Relaxed structures from a DFT study of the ligand transfer F* + AlCl(CH3)2 → Cl* + AlF(CH3)2, which hands Cl to a top Al atom (originally bonded to 5 F) on α-AlF3(01-12) at its fivefold site

They can include metastable forms and reference structures, such as a clean host or a free molecule. Learned potentials proposed many of the starting structures, and made any amorphous part.

A slab (Al49C2ClF144H6), relaxed in r2SCAN+rVV10 with the first 56 atoms held:
202
Lattice="13.872 0 0 0.5614 13.8607 0 0 0 27.5" pbc="T T F"
F 6.68 0.451 6
F 13.616 0.451 6.001
F 3.353 3.916 6
F 10.285 3.914 6.001
F 6.958 7.379 6.001
F 13.898 7.383 6
F 3.633 10.847 6
F 10.57 10.849 6
F 1.965 0.369 7.363
F 8.901 0.369 7.363
F 3.991 1.794 7.396
F 10.927 1.794 7.397
F 5.574 3.834 7.363
F 12.509 3.834 7.362
F 0.663 5.26 7.395
F 7.6 5.259 7.396
F 2.246 7.3 7.363
F 9.181 7.299 7.362
F 4.272 8.725 7.396
F 11.207 8.725 7.395
F 5.854 10.765 7.363
F 12.791 10.765 7.363
F 0.944 12.19 7.396
F 7.88 12.19 7.396
Al 0.153 0.141 7.579
Al 7.089 0.141 7.579
Al 3.762 3.606 7.579
Al 10.697 3.606 7.58
Al 0.434 7.072 7.579
Al 7.37 7.071 7.579
Al 4.042 10.536 7.579
Al 10.978 10.537 7.579
Al 3.605 0.18 7.966
Al 10.541 0.18 7.967
Al 0.277 3.646 7.966
Al 7.214 3.645 7.967
Al 3.886 7.111 7.966
Al 10.822 7.111 7.965
Al 0.559 10.576 7.966
Al 7.494 10.576 7.966
F 6.93 1.913 8.076
F 13.866 1.913 8.076
F 2.002 3.298 8.083
F 8.938 3.297 8.086
F 3.603 5.378 8.076
F 10.539 5.378 8.075
F 5.611 6.763 8.085
F 12.546 6.763 8.082
F 7.211 8.843 8.075
F 14.147 8.843 8.077
F 2.283 10.227 8.084
F 9.219 10.228 8.083
F 3.883 12.308 8.076
F 10.819 12.308 8.077
F 5.891 13.693 8.084
F 12.827 13.693 8.084
F 4.141 3.338 9.418
F 0.814 6.804 9.421
F 7.746 6.808 9.424
F 4.421 10.272 9.424
F 11.357 10.265 9.417
F 1.095 13.729 9.422
F 8.029 13.733 9.423
F 11.053 3.358 9.467
F 3.296 0.603 9.617
F 10.22 0.607 9.61
F 6.923 4.074 9.617
F 13.842 4.066 9.614
F 3.571 7.538 9.614
F 10.509 7.516 9.618
F 7.179 11.003 9.614
F 14.116 11.003 9.615
F 5.462 0.601 10.889
F 12.395 0.586 10.876
F 0.681 2.006 10.874
F 7.608 2.014 10.879
F 2.133 4.062 10.868
F 4.275 5.485 10.876
F 5.733 7.534 10.874
F 12.672 7.525 10.867
F 0.946 8.947 10.878
F 7.881 8.952 10.877
F 2.411 10.996 10.876
F 9.345 10.997 10.876
F 4.559 12.413 10.883
F 11.494 12.405 10.861
F 9.076 4.064 10.957
F 11.208 5.471 10.952
Al 0.278 0.275 11.137
Al 7.214 0.278 11.139
Al 3.881 3.744 11.133
Al 0.549 7.203 11.138
Al 7.485 7.211 11.141
Al 4.162 10.674 11.14
Al 11.097 10.668 11.13
Al 10.827 3.731 11.236
Al 10.679 0.27 11.325
Al 0.422 3.739 11.35
Al 4.021 7.212 11.35
Al 0.698 10.674 11.347
Al 7.631 10.677 11.348
Al 3.746 0.282 11.353
Al 7.352 3.749 11.353
Al 10.958 7.207 11.355
F 3.493 2.043 11.613
F 10.433 2.01 11.635
F 5.595 3.419 11.591
F 12.559 3.389 11.611
F 7.092 5.515 11.613
F 14.041 5.504 11.612
F 2.268 6.889 11.61
F 9.199 6.898 11.616
F 3.772 8.977 11.614
F 10.706 8.978 11.602
F 5.878 10.355 11.614
F 12.814 10.354 11.61
F 7.382 12.441 11.615
F 14.322 12.438 11.616
F 2.554 13.813 11.618
F 9.492 13.802 11.61
F 6.936 0.742 12.884
F 13.83 0.74 12.878
F 3.579 4.209 12.866
F 7.167 7.688 12.873
F 14.116 7.681 12.871
F 3.856 11.141 12.878
F 10.791 11.146 12.868
F 10.596 4.099 12.997
F 4.146 0.009 13.07
F 0.83 3.451 13.06
F 7.696 3.467 13.065
F 4.406 6.941 13.07
F 11.366 6.981 13.062
F 1.094 10.408 13.066
F 8.018 10.403 13.069
F 11.618 13.812 13.054
F 2.131 0.647 14.398
F 4.292 2.143 14.413
F 11.185 2.055 14.439
F 5.718 4.122 14.399
F 12.702 4.083 14.415
F 0.948 5.611 14.357
F 7.871 5.628 14.404
F 2.395 7.571 14.433
F 9.325 7.615 14.389
F 4.542 9.078 14.407
F 11.508 9.077 14.399
F 6.007 11.033 14.442
F 12.948 11.046 14.397
F 1.235 12.546 14.414
F 8.159 12.541 14.385
Al 0.395 0.423 14.52
Al 7.299 0.413 14.54
Al 3.985 3.883 14.515
Al 0.65 7.34 14.519
Al 7.592 7.361 14.518
Al 4.262 10.813 14.527
Al 11.21 10.794 14.507
F 9.065 0.609 14.56
Al 10.853 0.347 14.834
Al 10.96 3.838 14.773
Al 3.887 0.403 14.909
Al 0.566 3.872 14.898
Al 7.476 3.877 14.888
Al 4.161 7.328 14.914
Al 11.092 7.33 14.894
Al 0.839 10.791 14.904
Al 7.778 10.796 14.908
F 9.224 3.518 15.035
F 10.739 5.583 15.044
F 5.68 0.068 15.107
F 12.63 0.068 15.097
F 7.149 2.058 15.123
F 2.367 3.533 15.065
F 3.848 5.528 15.129
F 5.963 7.033 15.092
F 12.902 7.017 15.102
F 0.522 8.996 15.118
F 7.457 9.006 15.143
F 2.635 10.49 15.104
F 9.583 10.489 15.082
F 11.088 12.445 15.14
F 4.129 12.462 15.125
F 0.255 2.053 15.152
F 10.633 0.657 16.547
F 3.584 0.817 16.489
F 0.4 4.34 16.483
F 7.169 4.291 16.473
F 3.886 7.756 16.496
F 10.798 7.777 16.47
F 0.528 11.222 16.481
F 7.531 11.252 16.489
Cl 11.365 3.569 17.03
H 8.082 2.497 17.711
Al 10.513 1.688 18.054
H 8.138 0.834 18.32
C 8.611 1.821 18.385
H 12.908 1.216 18.81
C 11.914 1.089 19.244
H 8.412 2.183 19.398
H 11.801 0.031 19.498
H 11.91 1.641 20.188

A slab (Al49C2ClF144H6), relaxed in r2SCAN+rVV10 with the first 56 atoms held:
202
Lattice="13.872 0 0 0.5614 13.8607 0 0 0 27.5" pbc="T T F"
F 6.68 0.451 6
F 13.616 0.451 6.001
F 3.353 3.916 6
F 10.285 3.914 6.001
F 6.958 7.379 6.001
F 13.898 7.383 6
F 3.633 10.847 6
F 10.57 10.849 6
F 1.965 0.369 7.363
F 8.901 0.369 7.363
F 3.991 1.794 7.396
F 10.927 1.794 7.397
F 5.574 3.834 7.363
F 12.509 3.834 7.362
F 0.663 5.26 7.395
F 7.6 5.259 7.396
F 2.246 7.3 7.363
F 9.181 7.299 7.362
F 4.272 8.725 7.396
F 11.207 8.725 7.395
F 5.854 10.765 7.363
F 12.791 10.765 7.363
F 0.944 12.19 7.396
F 7.88 12.19 7.396
Al 0.153 0.141 7.579
Al 7.089 0.141 7.579
Al 3.762 3.606 7.579
Al 10.697 3.606 7.58
Al 0.434 7.072 7.579
Al 7.37 7.071 7.579
Al 4.042 10.536 7.579
Al 10.978 10.537 7.579
Al 3.605 0.18 7.966
Al 10.541 0.18 7.967
Al 0.277 3.646 7.966
Al 7.214 3.645 7.967
Al 3.886 7.111 7.966
Al 10.822 7.111 7.965
Al 0.559 10.576 7.966
Al 7.494 10.576 7.966
F 6.93 1.913 8.076
F 13.866 1.913 8.076
F 2.002 3.298 8.083
F 8.938 3.297 8.086
F 3.603 5.378 8.076
F 10.539 5.378 8.075
F 5.611 6.763 8.085
F 12.546 6.763 8.082
F 7.211 8.843 8.075
F 14.147 8.843 8.077
F 2.283 10.227 8.084
F 9.219 10.228 8.083
F 3.883 12.308 8.076
F 10.819 12.308 8.077
F 5.891 13.693 8.084
F 12.827 13.693 8.084
F 4.144 3.338 9.417
F 0.815 6.801 9.421
F 7.746 6.808 9.424
F 4.418 10.27 9.424
F 11.358 10.267 9.417
F 1.096 13.73 9.422
F 8.026 13.736 9.423
F 11.058 3.362 9.468
F 3.29 0.604 9.615
F 10.23 0.6 9.616
F 6.924 4.071 9.62
F 13.833 4.08 9.607
F 3.569 7.536 9.614
F 10.509 7.516 9.617
F 7.176 10.999 9.614
F 14.119 10.999 9.616
F 5.454 0.599 10.878
F 12.398 0.591 10.875
F 0.684 2.012 10.866
F 7.604 2.017 10.884
F 2.135 4.066 10.855
F 4.274 5.484 10.88
F 11.215 5.473 10.948
F 5.732 7.532 10.872
F 12.676 7.521 10.867
F 0.946 8.943 10.885
F 7.879 8.949 10.882
F 2.408 10.992 10.879
F 9.342 10.996 10.87
F 4.553 12.413 10.884
F 11.495 12.406 10.871
F 9.078 4.069 10.963
Al 0.273 0.275 11.136
Al 7.21 0.278 11.141
Al 3.884 3.743 11.13
Al 0.551 7.203 11.135
Al 7.486 7.209 11.141
Al 4.16 10.673 11.14
Al 11.095 10.671 11.131
Al 10.829 3.733 11.237
Al 3.743 0.282 11.35
Al 0.423 3.741 11.32
Al 4.023 7.213 11.348
Al 10.681 0.271 11.353
Al 7.356 3.748 11.36
Al 10.958 7.208 11.351
Al 0.694 10.674 11.351
Al 7.63 10.678 11.35
F 3.49 2.046 11.611
F 10.434 2.02 11.631
F 5.593 3.423 11.601
F 12.57 3.394 11.615
F 7.09 5.514 11.613
F 14.051 5.5 11.618
F 2.269 6.886 11.61
F 9.2 6.895 11.617
F 3.772 8.975 11.617
F 10.706 8.976 11.593
F 12.814 10.35 11.608
F 5.875 10.353 11.612
F 7.377 12.439 11.611
F 14.322 12.438 11.62
F 2.55 13.817 11.614
F 9.486 13.806 11.609
F 6.892 0.736 12.875
F 13.841 0.757 12.876
F 3.561 4.208 12.87
F 7.16 7.68 12.873
F 14.116 7.655 12.878
F 3.852 11.139 12.878
F 10.785 11.129 12.865
F 0.857 3.469 13.042
F 10.62 4.12 12.996
F 4.123 0.012 13.072
F 7.7 3.468 13.073
F 4.408 6.939 13.07
F 11.369 6.991 13.058
F 1.087 10.392 13.068
F 8.016 10.408 13.07
F 11.645 13.833 13.063
F 2.11 0.637 14.431
F 9.05 0.637 14.386
F 4.26 2.147 14.408
F 11.227 2.093 14.41
F 5.721 4.112 14.405
F 12.739 4.125 14.44
F 7.865 5.625 14.414
F 2.39 7.564 14.406
F 9.319 7.613 14.389
F 4.537 9.076 14.422
F 11.496 9.082 14.407
F 6.001 11.033 14.423
F 12.947 11.03 14.407
F 1.222 12.536 14.383
F 8.151 12.541 14.42
Al 0.369 0.406 14.52
Al 7.312 0.42 14.525
Al 3.996 3.884 14.511
F 0.952 5.605 14.489
Al 0.649 7.362 14.528
Al 7.584 7.355 14.52
Al 4.261 10.816 14.528
Al 11.198 10.809 14.513
Al 0.585 3.837 14.817
Al 10.969 3.839 14.773
Al 3.885 0.397 14.913
Al 10.812 0.39 14.902
Al 7.49 3.866 14.909
Al 4.159 7.33 14.909
Al 11.079 7.342 14.884
Al 0.832 10.801 14.905
Al 7.771 10.795 14.916
F 9.24 3.534 15.045
F 10.753 5.591 15.032
F 5.677 0.087 15.093
F 12.632 0.085 15.119
F 0.259 2.074 15.131
F 7.16 2.057 15.136
F 2.357 3.555 15.097
F 3.842 5.523 15.125
F 5.951 7.029 15.098
F 12.902 7.024 15.103
F 0.529 9 15.139
F 7.444 8.998 15.133
F 2.633 10.492 15.097
F 9.569 10.48 15.088
F 11.072 12.445 15.104
F 4.13 12.462 15.135
F 10.467 0.698 16.496
F 3.589 0.831 16.491
F 0.388 4.222 16.519
F 7.165 4.291 16.484
F 3.839 7.726 16.492
F 10.803 7.766 16.471
F 0.551 11.238 16.483
F 7.48 11.209 16.498
Cl 11.333 3.545 17.036
H 12.509 6.733 17.83
Al 13.261 4.278 18.055
C 13.149 6.156 18.503
H 0.269 6.621 18.51
H 13.737 1.836 18.638
C 13.867 2.797 19.141
H 1.055 2.894 19.394
H 12.743 6.296 19.509
H 13.323 2.732 20.087

A slab (Al49C2ClF144H6), relaxed in r2SCAN+rVV10 with the first 56 atoms held:
202
Lattice="13.872 0 0 0.5614 13.8607 0 0 0 27.5" pbc="T T F"
F 6.68 0.451 6
F 13.616 0.451 6.001
F 3.353 3.916 6
F 10.285 3.914 6.001
F 6.958 7.379 6.001
F 13.898 7.383 6
F 3.633 10.847 6
F 10.57 10.849 6
F 1.965 0.369 7.363
F 8.901 0.369 7.363
F 3.991 1.794 7.396
F 10.927 1.794 7.397
F 5.574 3.834 7.363
F 12.509 3.834 7.362
F 0.663 5.26 7.395
F 7.6 5.259 7.396
F 2.246 7.3 7.363
F 9.181 7.299 7.362
F 4.272 8.725 7.396
F 11.207 8.725 7.395
F 5.854 10.765 7.363
F 12.791 10.765 7.363
F 0.944 12.19 7.396
F 7.88 12.19 7.396
Al 0.153 0.141 7.579
Al 7.089 0.141 7.579
Al 3.762 3.606 7.579
Al 10.697 3.606 7.58
Al 0.434 7.072 7.579
Al 7.37 7.071 7.579
Al 4.042 10.536 7.579
Al 10.978 10.537 7.579
Al 3.605 0.18 7.966
Al 10.541 0.18 7.967
Al 0.277 3.646 7.966
Al 7.214 3.645 7.967
Al 3.886 7.111 7.966
Al 10.822 7.111 7.965
Al 0.559 10.576 7.966
Al 7.494 10.576 7.966
F 6.93 1.913 8.076
F 13.866 1.913 8.076
F 2.002 3.298 8.083
F 8.938 3.297 8.086
F 3.603 5.378 8.076
F 10.539 5.378 8.075
F 5.611 6.763 8.085
F 12.546 6.763 8.082
F 7.211 8.843 8.075
F 14.147 8.843 8.077
F 2.283 10.227 8.084
F 9.219 10.228 8.083
F 3.883 12.308 8.076
F 10.819 12.308 8.077
F 5.891 13.693 8.084
F 12.827 13.693 8.084
F 4.128 3.342 9.42
F 0.815 6.802 9.422
F 7.744 6.805 9.424
F 4.42 10.269 9.424
F 11.356 10.266 9.417
F 1.097 13.734 9.425
F 8.027 13.736 9.425
F 11.045 3.357 9.463
F 3.296 0.607 9.615
F 10.232 0.598 9.617
F 6.933 4.081 9.613
F 13.869 4.065 9.62
F 3.569 7.537 9.614
F 10.498 7.522 9.611
F 7.178 10.996 9.616
F 14.117 10.998 9.616
F 5.462 0.599 10.883
F 12.403 0.591 10.878
F 0.703 2.009 10.891
F 7.616 2.017 10.894
F 2.146 4.078 10.924
F 4.276 5.484 10.884
F 11.206 5.471 10.919
F 5.732 7.534 10.874
F 12.671 7.524 10.856
F 0.945 8.943 10.884
F 7.874 8.943 10.896
F 2.409 10.993 10.879
F 9.339 10.992 10.874
F 4.56 12.412 10.876
F 11.495 12.402 10.871
F 9.069 4.058 11.012
Al 0.279 0.275 11.145
Al 7.216 0.274 11.142
Al 3.885 3.74 11.141
Al 0.545 7.201 11.138
Al 7.482 7.205 11.139
Al 4.159 10.675 11.139
Al 11.095 10.668 11.132
Al 10.841 3.727 11.228
Al 3.745 0.28 11.347
Al 7.341 3.746 11.34
Al 4.017 7.215 11.346
Al 10.956 7.205 11.338
Al 10.689 0.268 11.354
Al 0.43 3.737 11.368
Al 0.694 10.672 11.352
Al 7.629 10.674 11.353
F 3.49 2.043 11.62
F 10.434 2.015 11.631
F 5.593 3.396 11.552
F 12.573 3.377 11.595
F 7.08 5.508 11.609
F 14.037 5.503 11.618
F 2.267 6.886 11.61
F 9.195 6.885 11.609
F 3.77 8.978 11.614
F 10.7 8.973 11.589
F 12.812 10.346 11.61
F 5.874 10.354 11.614
F 7.381 12.437 11.62
F 14.322 12.435 11.618
F 2.558 13.805 11.615
F 9.489 13.802 11.609
F 6.906 0.744 12.881
F 13.848 0.737 12.885
F 3.699 4.206 12.907
F 7.154 7.631 12.888
F 14.107 7.663 12.874
F 3.854 11.147 12.878
F 10.781 11.126 12.865
F 10.67 4.125 12.969
F 11.365 6.984 13.04
F 0.834 3.477 13.088
F 7.521 3.503 13.099
F 4.409 6.951 13.066
F 1.089 10.395 13.07
F 8.01 10.386 13.073
F 11.649 13.826 13.064
F 4.698 13.857 13.065
F 2.129 0.63 14.434
F 9.06 0.625 14.38
F 4.313 2.143 14.356
F 11.265 2.078 14.428
F 0.966 5.613 14.445
F 2.384 7.591 14.394
F 9.294 7.583 14.361
F 4.54 9.084 14.414
F 11.484 9.071 14.388
F 6.006 11.031 14.427
F 12.945 11.021 14.408
F 1.231 12.532 14.405
F 8.173 12.516 14.398
Al 0.377 0.409 14.536
Al 7.33 0.383 14.519
F 12.721 4.123 14.475
Al 0.639 7.341 14.526
Al 7.569 7.353 14.54
Al 4.261 10.822 14.528
Al 11.199 10.799 14.511
Al 3.993 3.866 14.576
F 7.815 5.589 14.595
F 9.242 3.447 14.823
Al 10.988 3.833 14.754
Al 3.9 0.401 14.894
Al 10.833 0.379 14.906
Al 7.529 3.793 14.905
Al 0.572 3.858 14.946
F 5.738 4.073 14.877
Al 4.13 7.345 14.898
Al 11.077 7.327 14.863
Al 0.832 10.79 14.908
Al 7.775 10.783 14.915
F 10.69 5.586 14.977
F 5.698 0.064 15.078
F 12.634 0.056 15.125
F 0.259 2.05 15.149
F 2.381 3.514 15.108
F 3.822 5.54 15.099
F 5.932 7.035 15.106
F 12.882 7.012 15.088
F 0.518 8.988 15.134
F 2.636 10.491 15.1
F 9.57 10.463 15.089
F 11.068 12.434 15.107
F 4.141 12.466 15.144
F 7.185 2.02 15.181
F 7.442 8.991 15.153
F 10.768 7.758 16.443
F 10.451 0.691 16.494
F 3.656 0.879 16.469
F 0.389 4.268 16.544
F 3.843 7.74 16.487
F 0.545 11.213 16.489
F 7.489 11.221 16.493
F 7.704 4.061 16.639
Cl 11.059 3.667 17.039
H 9.238 6.581 17.794
Al 8.958 4.04 18.027
H 8.779 1.527 18.35
C 8.934 5.891 18.586
H 7.939 6.186 18.934
C 8.591 2.401 18.979
H 7.561 2.348 19.342
H 9.626 6.071 19.413
H 9.244 2.3 19.851
